Relaxed structures from a DFT study of one added water molecule (whole or as two hydroxyls) in amorphous In-Ga-Zn oxide (In:Ga:Zn = 3:1:2)

They can include metastable forms and reference structures, such as a clean host or a free molecule. Learned potentials proposed many of the starting structures, and made any amorphous part.

A periodic cell (Ga12H2In36O97Zn24), relaxed in r2SCAN:
171
Lattice="12.8635 0 0 0 12.8635 0 0 0 12.8635" pbc="T T T"
In 9.914 7.812 0.022
In 3.658 12.284 0.14
Zn 3.128 5.9 0.181
Ga 12.057 9.976 0.187
O 6.443 1.424 0.293
O 12.031 8.003 0.342
Zn 4.164 8.847 0.271
O 6.118 8.857 0.313
O 10.152 9.828 0.256
In 12.789 4.598 0.431
O 10.916 3.354 0.507
O 2.92 10.359 0.603
O 1.39 3.22 0.73
O 1.252 6.329 0.736
O 4.446 4.17 0.776
O 3.493 1.289 1.004
Zn 8.318 1.333 1.172
O 4.234 7.11 1.226
In 6.936 10.659 1.176
O 7.98 3.426 1.256
In 6.354 6.867 1.282
In 9.617 4.809 1.401
O 8.498 12.07 1.361
O 8.553 6.848 1.472
O 0.087 0.652 1.574
O 5.246 11.86 1.593
O 0.16 10.512 1.688
Zn 11.574 2.05 1.754
Zn 1.786 1.776 1.93
O 11.571 5.486 2.014
In 5.429 1.032 2.104
In 12.668 7.321 2.243
Ga 1.971 10.151 2.268
O 9.947 1.118 2.555
Ga 4.462 4.35 2.592
O 7.721 9.419 2.654
H 4.402 10.327 2.712
O 6.138 5.279 2.814
Ga 8.87 7.99 2.945
O 10.688 8.189 2.855
O 1.548 8.419 2.954
Ga 9.243 12.259 2.989
In 3.449 7.422 3.15
O 3.712 9.743 3.063
O 3.062 5.306 3.212
In 12.632 12.149 3.214
O 7.201 1.386 3.309
O 4.884 2.702 3.281
In 7.396 3.498 3.324
O 12.112 2.957 3.446
O 9.482 4.044 3.471
O 1.75 11.61 3.482
O 10.751 11.457 3.64
O 2.087 2.048 3.762
O 5.245 7.655 4.1
Zn 10.958 9.563 4.14
In 11.421 4.963 4.207
O 0.099 6.541 4.197
O 8.011 11.825 4.306
In 10.391 2.069 4.419
O 8.064 7.291 4.401
Zn 7.422 9.936 4.501
Zn 3.749 1.87 4.642
Zn 1.723 5.367 4.564
Ga 0.599 2.336 4.731
O 12.406 0.706 4.885
In 6.417 6.121 4.943
O 4.046 12.749 5.045
Zn 7.404 0.606 5.123
Ga 2.647 11.525 5.067
O 6.745 4.048 5.208
In 1.094 8.272 5.216
O 12.54 9.742 5.224
O 9.329 9.648 5.282
O 0.519 4.18 5.412
O 2.731 6.955 5.378
O 10.398 6.205 5.64
O 9.31 0.874 5.727
O 2.756 9.758 5.715
Zn 9.53 11.62 5.749
O 10.745 3.488 5.943
In 4.493 8.531 5.881
O 6.207 9.689 5.948
In 8.987 7.832 6.235
O 4.297 2.427 6.456
O 1.208 1.987 6.593
O 7.89 6.048 6.747
O 5.207 6.637 6.707
O 1.833 11.989 6.722
Zn 11.748 6.733 6.825
O 6.55 0.846 6.942
In 6.305 3.083 6.937
In 0.019 0.144 7.014
Zn 11.841 9.834 7.016
In 4.442 0.209 7.06
In 9.497 4.789 7.132
O 11.148 11.665 7.133
In 12.504 3.556 7.245
Zn 3.225 6.384 7.249
O 0.59 7.391 7.152
O 8.38 11.45 7.445
Zn 9.764 1.694 7.478
O 10.633 8.358 7.529
In 2.7 2.862 7.791
O 8.4 3.083 7.751
O 11.662 1.689 7.852
In 6.73 10.147 7.864
In 2.431 10.282 7.894
O 4.513 11.147 7.898
O 3.426 8.35 7.966
O 11.455 5.184 8.057
O 7.794 8.384 8.236
In 6.595 6.445 8.297
O 3.096 4.842 8.399
Ga 7.472 0.157 8.529
O 0.369 9.809 8.531
Ga 9.902 11.675 8.532
O 6.108 4.247 8.664
O 3.492 1.072 8.76
Ga 0.252 7.975 8.88
O 9.277 0.48 9.008
O 0.915 3.364 9.032
O 9.087 6.03 9.349
O 0.26 12.686 9.322
In 9.676 8.342 9.427
O 6.611 11.593 9.356
Zn 7.547 3.126 9.545
O 6.749 1.334 9.822
In 12.421 1.848 9.827
O 1.577 7.104 9.822
O 5.354 6.532 9.944
O 10.325 10.503 9.87
O 2.835 10.947 9.934
Ga 4.778 11.187 9.855
O 10.834 3.314 10.032
Zn 4.552 4.717 9.99
Zn 1.573 5.07 9.951
O 11.642 7.538 9.995
In 3.804 7.915 9.988
Zn 2.102 0.003 10.069
Zn 12.368 10.915 10.11
Zn 4.812 1.433 10.166
In 11.079 5.406 10.178
O 5.306 9.443 10.241
H 1.923 2.547 10.25
O 2.1 1.872 10.926
O 4.886 3.071 11.138
In 8.091 5.875 11.177
O 8.489 8.102 11.228
O 4.774 12.531 11.218
O 8.122 3.664 11.271
O 2.963 4.967 11.343
O 12.856 5.324 11.313
Zn 6.904 9.297 11.328
O 0.255 9.591 11.466
Zn 6.903 0.198 11.587
Zn 2.045 10.251 11.633
In 9.976 2.485 11.673
O 12.021 1.495 11.784
In 0.702 7.41 11.788
O 2.859 8.285 11.789
O 7.476 11.118 11.966
O 8.94 0.781 12.124
O 1.691 12.344 12.054
O 9.977 5.804 12.206
In 9.54 11.618 12.243
O 11.687 11.689 12.191
In 3.116 3.033 12.41
O 6.563 5.657 12.483
Ga 0.062 0.142 12.608
In 6.377 3.534 12.643

A periodic cell (Ga12H2In36O97Zn24), relaxed in HSE06:
171
Lattice="12.8635 0 0 0 12.8635 0 0 0 12.8635" pbc="T T T"
In 9.835 7.854 0.069
In 3.639 12.297 0.136
Ga 12.021 9.998 0.205
O 6.462 1.427 0.284
Zn 4.206 8.899 0.339
O 6.15 8.869 0.344
O 10.116 9.865 0.293
In 12.8 4.603 0.412
O 11.931 8.037 0.353
O 10.937 3.36 0.5
O 1.146 6.415 0.636
O 2.913 10.37 0.593
O 1.42 3.272 0.734
O 4.603 4.005 0.814
O 3.485 1.283 1
Zn 8.309 1.352 1.216
O 4.231 7.097 1.225
In 6.919 10.686 1.211
O 8.005 3.452 1.251
In 6.332 6.827 1.254
In 9.639 4.822 1.39
O 8.48 12.089 1.403
O 8.509 6.873 1.498
O 0.092 0.658 1.561
O 5.24 11.897 1.589
O 0.16 10.505 1.687
Zn 11.578 2.058 1.758
Zn 1.794 1.805 1.913
O 11.589 5.48 1.996
In 5.408 1.09 2.066
In 12.642 7.327 2.223
Ga 1.962 10.129 2.268
O 9.97 1.109 2.578
Ga 4.478 4.33 2.585
O 7.726 9.471 2.689
H 4.383 10.345 2.719
O 6.142 5.285 2.83
O 10.655 8.174 2.867
O 1.551 8.388 2.938
Ga 8.833 8.011 2.968
O 3.712 9.711 3.004
Ga 9.267 12.251 3.008
In 3.447 7.384 3.144
O 3.078 5.283 3.2
In 12.648 12.163 3.192
O 7.204 1.428 3.279
O 4.865 2.686 3.322
In 7.427 3.53 3.316
O 12.125 2.961 3.445
O 9.501 4.062 3.451
O 1.732 11.565 3.503
O 10.784 11.447 3.613
O 2.073 2.011 3.761
O 5.214 7.648 4.117
Zn 10.955 9.559 4.14
In 11.433 4.954 4.178
O 0.104 6.516 4.16
O 8.034 11.842 4.325
In 10.435 2.04 4.424
O 8.034 7.328 4.434
Zn 1.726 5.347 4.543
Zn 7.423 9.955 4.546
Zn 3.73 1.849 4.661
Ga 0.605 2.331 4.735
O 12.403 0.708 4.875
In 6.411 6.131 4.939
Zn 7.429 0.642 5.095
Ga 2.613 11.509 5.096
O 3.999 12.736 5.099
O 6.785 4.066 5.208
In 1.098 8.23 5.21
O 12.528 9.658 5.24
O 9.336 9.646 5.305
O 0.54 4.16 5.425
O 2.728 6.929 5.376
O 10.401 6.188 5.603
O 9.324 0.881 5.723
O 2.761 9.736 5.717
Zn 9.52 11.62 5.772
O 10.776 3.473 5.908
In 4.491 8.528 5.885
O 6.189 9.695 5.988
In 9.003 7.826 6.243
O 4.299 2.431 6.475
O 1.207 1.97 6.602
O 5.223 6.643 6.704
O 1.749 11.924 6.719
O 7.921 6.053 6.763
Zn 11.728 6.703 6.829
O 6.56 0.862 6.933
In 6.301 3.095 6.92
In 0.003 0.14 7.01
In 9.493 4.747 7.023
Zn 11.838 9.818 7.024
In 4.476 0.216 7.075
O 0.591 7.329 7.138
O 11.147 11.655 7.133
In 12.513 3.54 7.239
Zn 3.245 6.365 7.248
Zn 9.757 1.681 7.488
O 10.641 8.317 7.539
O 8.37 11.438 7.455
O 8.406 3.084 7.728
O 11.662 1.684 7.84
In 2.694 2.832 7.809
In 6.74 10.129 7.894
In 2.433 10.276 7.898
O 4.474 11.165 7.909
O 11.412 5.137 8.028
O 3.412 8.339 7.976
O 7.81 8.378 8.238
In 6.61 6.446 8.284
O 3.087 4.815 8.399
Ga 7.466 0.161 8.527
O 0.385 9.775 8.52
Ga 9.895 11.653 8.529
O 6.133 4.261 8.63
O 3.495 1.058 8.752
Ga 0.292 7.946 8.842
O 9.272 0.456 9.002
O 0.912 3.333 9.044
O 6.591 11.606 9.332
O 0.262 12.687 9.33
O 9.113 6.071 9.403
In 9.688 8.32 9.434
Zn 7.544 3.13 9.534
O 6.743 1.334 9.822
In 12.403 1.836 9.808
O 10.366 10.447 9.805
Ga 4.766 11.192 9.849
O 5.356 6.542 9.902
O 1.567 7.117 9.87
O 10.814 3.28 10.025
Zn 4.569 4.729 9.971
Zn 1.585 5.069 9.958
O 11.684 7.508 9.988
In 3.846 7.95 9.981
O 2.83 10.896 9.953
In 11.047 5.361 10.134
Zn 12.373 10.888 10.086
Zn 2.101 12.858 10.099
Zn 4.786 1.449 10.194
O 5.354 9.457 10.201
H 1.935 2.532 10.309
O 2.225 1.883 10.964
O 4.916 3.113 11.113
In 8.119 5.886 11.202
O 8.501 8.128 11.237
O 4.748 12.526 11.213
O 8.15 3.676 11.254
O 12.803 5.274 11.276
O 2.974 5.003 11.356
Zn 6.917 9.33 11.355
O 0.236 9.591 11.49
Zn 6.898 0.211 11.591
In 9.991 2.493 11.689
In 0.436 7.4 11.699
Zn 2.046 10.193 11.652
O 12.053 1.504 11.766
O 2.976 8.221 11.819
O 7.478 11.151 11.999
O 1.678 12.325 12.051
O 8.966 0.81 12.168
O 11.658 11.703 12.218
O 9.967 5.837 12.254
In 9.521 11.667 12.348
In 3.163 3.131 12.438
O 6.571 5.66 12.454
Ga 0.061 0.14 12.598
In 6.42 3.526 12.62
Zn 3.004 6.277 12.805

A periodic cell (Ga12H2In36O97Zn24), relaxed in r2SCAN:
171
Lattice="12.8635 0 0 0 12.8635 0 0 0 12.8635" pbc="T T T"
In 9.94 7.814 0.039
Zn 3.163 5.812 0.233
O 10.169 9.829 0.239
Ga 12.068 9.978 0.175
In 3.702 12.298 0.158
O 6.487 1.424 0.292
O 12.074 8.012 0.348
Zn 4.181 8.823 0.294
O 6.129 8.856 0.313
In 12.793 4.618 0.425
O 10.93 3.351 0.499
O 1.397 3.228 0.681
O 4.396 4.125 0.747
O 2.992 10.355 0.735
O 1.3 6.348 0.781
O 3.532 1.301 1.004
In 7.003 10.666 1.139
Zn 8.364 1.36 1.154
O 7.945 3.468 1.282
In 6.362 6.86 1.26
O 4.233 7.103 1.269
O 8.547 12.076 1.338
In 9.63 4.793 1.39
O 8.547 6.851 1.477
O 0.147 0.651 1.602
O 5.315 11.885 1.6
Zn 11.621 2.048 1.732
O 0.12 10.476 1.728
Zn 1.848 1.837 1.925
O 11.588 5.502 2.015
In 5.47 1.066 2.109
In 12.709 7.34 2.235
Ga 1.903 10.18 2.236
O 9.975 1.132 2.531
Ga 4.46 4.285 2.557
O 7.73 9.446 2.654
H 4.642 10.897 2.688
O 6.074 5.333 2.847
O 10.694 8.2 2.829
Ga 8.876 8.009 2.933
O 1.743 8.48 2.972
Ga 9.284 12.27 2.968
O 3.031 5.161 3.243
In 3.412 7.205 3.202
O 7.245 1.417 3.321
O 4.921 2.695 3.32
O 4.173 10.234 3.277
In 12.675 12.192 3.266
O 12.127 2.943 3.438
In 7.4 3.532 3.351
O 9.495 4.056 3.47
H 4.793 9.495 3.475
O 1.803 11.583 3.469
O 10.791 11.484 3.649
O 2.104 2.08 3.772
O 5.146 7.839 4.085
Zn 10.997 9.577 4.108
In 11.454 4.97 4.183
O 0.179 6.586 4.155
O 8.059 11.859 4.3
In 10.399 2.08 4.399
O 8.033 7.36 4.395
Zn 7.485 9.985 4.512
Zn 1.718 5.317 4.634
Zn 3.741 1.932 4.709
Ga 0.618 2.332 4.761
O 12.45 0.711 4.925
In 6.405 6.195 4.926
O 4.075 12.793 5.037
Zn 7.466 0.639 5.131
Ga 2.722 11.524 5.054
O 6.762 4.116 5.227
O 12.574 9.726 5.204
In 1.143 8.267 5.253
O 9.381 9.679 5.268
O 0.441 4.187 5.394
O 2.747 6.875 5.401
O 10.428 6.237 5.574
O 9.372 0.886 5.749
O 2.784 9.744 5.688
Zn 9.596 11.658 5.753
O 10.732 3.468 5.948
In 4.526 8.582 6.001
O 6.279 9.682 5.962
In 9.015 7.875 6.225
O 4.304 2.466 6.516
O 1.27 2.019 6.619
O 7.926 6.108 6.725
O 5.268 6.675 6.697
O 1.861 11.982 6.692
Zn 11.728 6.763 6.832
O 6.593 0.877 6.931
In 4.503 0.219 7.044
In 6.308 3.12 6.951
Zn 11.874 9.862 6.998
In 0.084 0.192 7.102
In 9.481 4.795 7.057
O 0.591 7.383 7.156
O 11.201 11.693 7.153
In 12.471 3.592 7.255
Zn 3.305 6.335 7.25
Zn 9.872 1.73 7.506
O 10.648 8.398 7.527
O 8.433 11.475 7.451
O 8.435 3.084 7.741
In 6.783 10.185 7.878
In 2.445 10.325 7.906
O 4.544 11.127 7.864
O 11.758 1.729 7.975
In 2.705 2.832 7.97
O 11.365 5.229 8.029
O 3.434 8.36 7.956
In 6.681 6.472 8.323
O 7.834 8.421 8.25
O 3.236 4.842 8.429
Ga 7.52 0.207 8.515
O 0.398 9.82 8.522
Ga 9.953 11.714 8.547
O 6.196 4.3 8.678
O 3.597 1.017 8.757
O 0.899 3.631 8.902
Ga 0.279 7.992 8.882
O 9.313 0.516 9.013
O 6.621 11.657 9.332
O 0.339 12.682 9.342
O 9.059 6.066 9.372
In 9.697 8.362 9.44
Zn 7.619 3.158 9.544
O 6.803 1.37 9.829
O 1.623 7.155 9.83
Ga 4.808 11.212 9.841
In 12.776 2.008 9.947
Zn 1.629 5.121 9.944
O 5.396 6.58 9.939
O 10.347 10.553 9.91
O 2.879 10.974 9.941
Zn 4.61 4.753 9.986
O 11.659 7.559 9.98
In 3.836 7.944 9.983
Zn 2.173 0.059 10.118
O 11.006 3.36 10.085
Zn 12.429 10.964 10.107
Zn 4.873 1.429 10.163
In 11.107 5.438 10.167
O 5.356 9.465 10.2
O 2.008 1.938 10.705
O 4.891 3.079 11.111
In 8.114 5.869 11.207
O 4.823 12.527 11.242
O 8.173 3.66 11.29
O 3.001 5.028 11.337
O 0.024 5.395 11.338
O 8.511 8.111 11.25
Zn 6.924 9.288 11.315
O 0.293 9.605 11.472
Zn 6.955 0.209 11.572
In 10.067 2.443 11.614
Zn 2.083 10.281 11.646
O 12.067 1.477 11.804
In 0.77 7.43 11.809
O 2.895 8.377 11.783
O 7.51 11.115 11.94
O 8.978 0.783 12.108
O 1.74 12.304 12.115
In 3.016 2.999 12.213
O 10.002 5.818 12.227
In 9.585 11.616 12.182
O 11.729 11.694 12.218
O 6.546 5.644 12.471
Ga 0.106 0.141 12.635
In 6.37 3.518 12.623

A periodic cell (Ga12H2In36O97Zn24), relaxed in HSE06:
171
Lattice="12.8635 0 0 0 12.8635 0 0 0 12.8635" pbc="T T T"
In 9.929 7.824 0.06
Zn 3.148 5.805 0.237
Ga 12.062 9.98 0.179
In 3.695 12.299 0.154
O 6.493 1.453 0.292
O 12.065 8.016 0.35
Zn 4.174 8.822 0.297
O 6.129 8.864 0.327
O 10.167 9.829 0.257
In 12.795 4.624 0.411
O 10.939 3.355 0.501
O 1.409 3.256 0.675
O 4.41 4.126 0.743
O 2.997 10.364 0.746
O 1.283 6.359 0.758
O 3.53 1.298 0.986
Zn 8.358 1.394 1.187
In 6.355 6.85 1.234
In 6.98 10.672 1.159
O 7.943 3.503 1.283
O 4.237 7.099 1.269
In 9.644 4.8 1.392
O 8.529 12.078 1.375
O 8.522 6.87 1.482
O 0.146 0.656 1.597
O 5.313 11.911 1.596
Zn 11.621 2.055 1.74
O 0.126 10.48 1.722
Zn 1.851 1.855 1.914
O 11.6 5.491 2.011
In 5.467 1.09 2.083
In 12.701 7.328 2.224
Ga 1.897 10.175 2.238
O 9.977 1.133 2.549
Ga 4.47 4.288 2.551
O 7.715 9.466 2.671
H 4.645 10.905 2.695
O 6.075 5.341 2.845
O 10.67 8.189 2.821
Ga 8.851 8.021 2.938
O 1.751 8.471 2.964
Ga 9.295 12.274 2.987
O 3.046 5.173 3.232
In 3.416 7.208 3.201
O 7.236 1.451 3.311
O 4.898 2.687 3.302
In 7.417 3.557 3.349
O 4.185 10.244 3.279
In 12.681 12.204 3.252
O 12.126 2.948 3.443
O 9.503 4.061 3.461
H 4.793 9.501 3.473
O 1.783 11.562 3.487
O 10.809 11.48 3.629
O 2.096 2.082 3.767
O 0.18 6.577 4.132
O 5.129 7.845 4.096
Zn 10.994 9.572 4.098
In 11.464 4.964 4.174
O 8.073 11.87 4.314
In 10.422 2.072 4.405
O 8.023 7.361 4.405
Zn 7.481 9.998 4.535
Zn 1.715 5.314 4.614
Zn 3.736 1.917 4.703
Ga 0.618 2.33 4.762
O 12.449 0.714 4.913
In 6.396 6.207 4.917
Zn 7.483 0.659 5.123
Ga 2.69 11.518 5.078
O 4.034 12.789 5.08
O 6.76 4.133 5.218
O 12.561 9.666 5.209
In 1.145 8.245 5.255
O 9.374 9.665 5.266
O 0.447 4.179 5.399
O 2.742 6.866 5.397
O 10.434 6.213 5.56
O 9.382 0.892 5.74
O 2.781 9.735 5.694
Zn 9.597 11.65 5.76
O 10.744 3.455 5.94
In 4.521 8.591 6.003
O 6.261 9.694 5.984
In 9.029 7.857 6.214
O 4.316 2.474 6.506
O 1.267 2.009 6.616
O 7.947 6.107 6.745
O 5.28 6.689 6.683
O 1.798 11.943 6.693
Zn 11.714 6.745 6.848
O 6.596 0.891 6.933
In 6.309 3.137 6.938
In 9.486 4.776 7.017
Zn 11.877 9.847 7.002
In 0.07 0.192 7.106
In 4.522 0.232 7.056
O 0.586 7.359 7.148
O 11.202 11.685 7.142
In 12.476 3.58 7.253
Zn 3.318 6.34 7.25
O 8.43 11.467 7.448
Zn 9.872 1.725 7.508
O 10.638 8.373 7.515
O 8.437 3.089 7.727
In 2.706 2.832 7.94
In 6.805 10.173 7.884
In 2.448 10.329 7.911
O 4.521 11.154 7.874
O 11.763 1.731 7.977
O 11.35 5.194 8.017
O 3.44 8.371 7.962
In 6.675 6.477 8.311
O 7.832 8.412 8.26
O 3.234 4.825 8.409
Ga 7.517 0.201 8.514
O 0.416 9.794 8.51
Ga 9.951 11.697 8.536
O 3.602 1.046 8.745
O 6.205 4.305 8.659
O 0.906 3.611 8.895
Ga 0.3 7.972 8.868
O 9.309 0.495 8.997
O 6.614 11.648 9.313
O 0.33 12.679 9.342
O 9.097 6.081 9.414
In 9.709 8.345 9.436
Zn 7.614 3.157 9.538
O 6.81 1.358 9.835
O 1.629 7.148 9.838
O 10.386 10.499 9.837
Ga 4.803 11.21 9.838
In 12.784 2.003 9.949
Zn 1.632 5.111 9.944
O 5.369 6.584 9.896
O 2.875 10.97 9.942
Zn 4.602 4.754 9.973
O 11.675 7.54 9.951
In 3.844 7.965 9.984
Zn 2.162 0.051 10.124
O 11.024 3.36 10.108
In 11.113 5.431 10.148
Zn 12.421 10.932 10.075
Zn 4.874 1.427 10.169
O 5.36 9.474 10.218
O 2.002 1.921 10.73
O 4.897 3.085 11.11
In 8.152 5.869 11.226
O 4.812 12.524 11.24
O 8.182 3.664 11.283
O 2.995 5.011 11.34
O 0.009 5.402 11.335
O 8.531 8.117 11.257
Zn 6.941 9.304 11.334
O 0.28 9.607 11.479
Zn 6.967 0.224 11.585
In 10.084 2.45 11.626
Zn 2.075 10.276 11.649
O 12.069 1.467 11.794
In 0.751 7.433 11.797
O 2.896 8.383 11.773
O 7.525 11.136 11.972
O 1.732 12.291 12.126
O 8.998 0.809 12.154
In 3.02 3 12.205
O 10.003 5.829 12.271
In 9.576 11.65 12.306
O 11.701 11.698 12.254
O 6.557 5.653 12.445
Ga 0.099 0.133 12.631
In 6.377 3.535 12.61
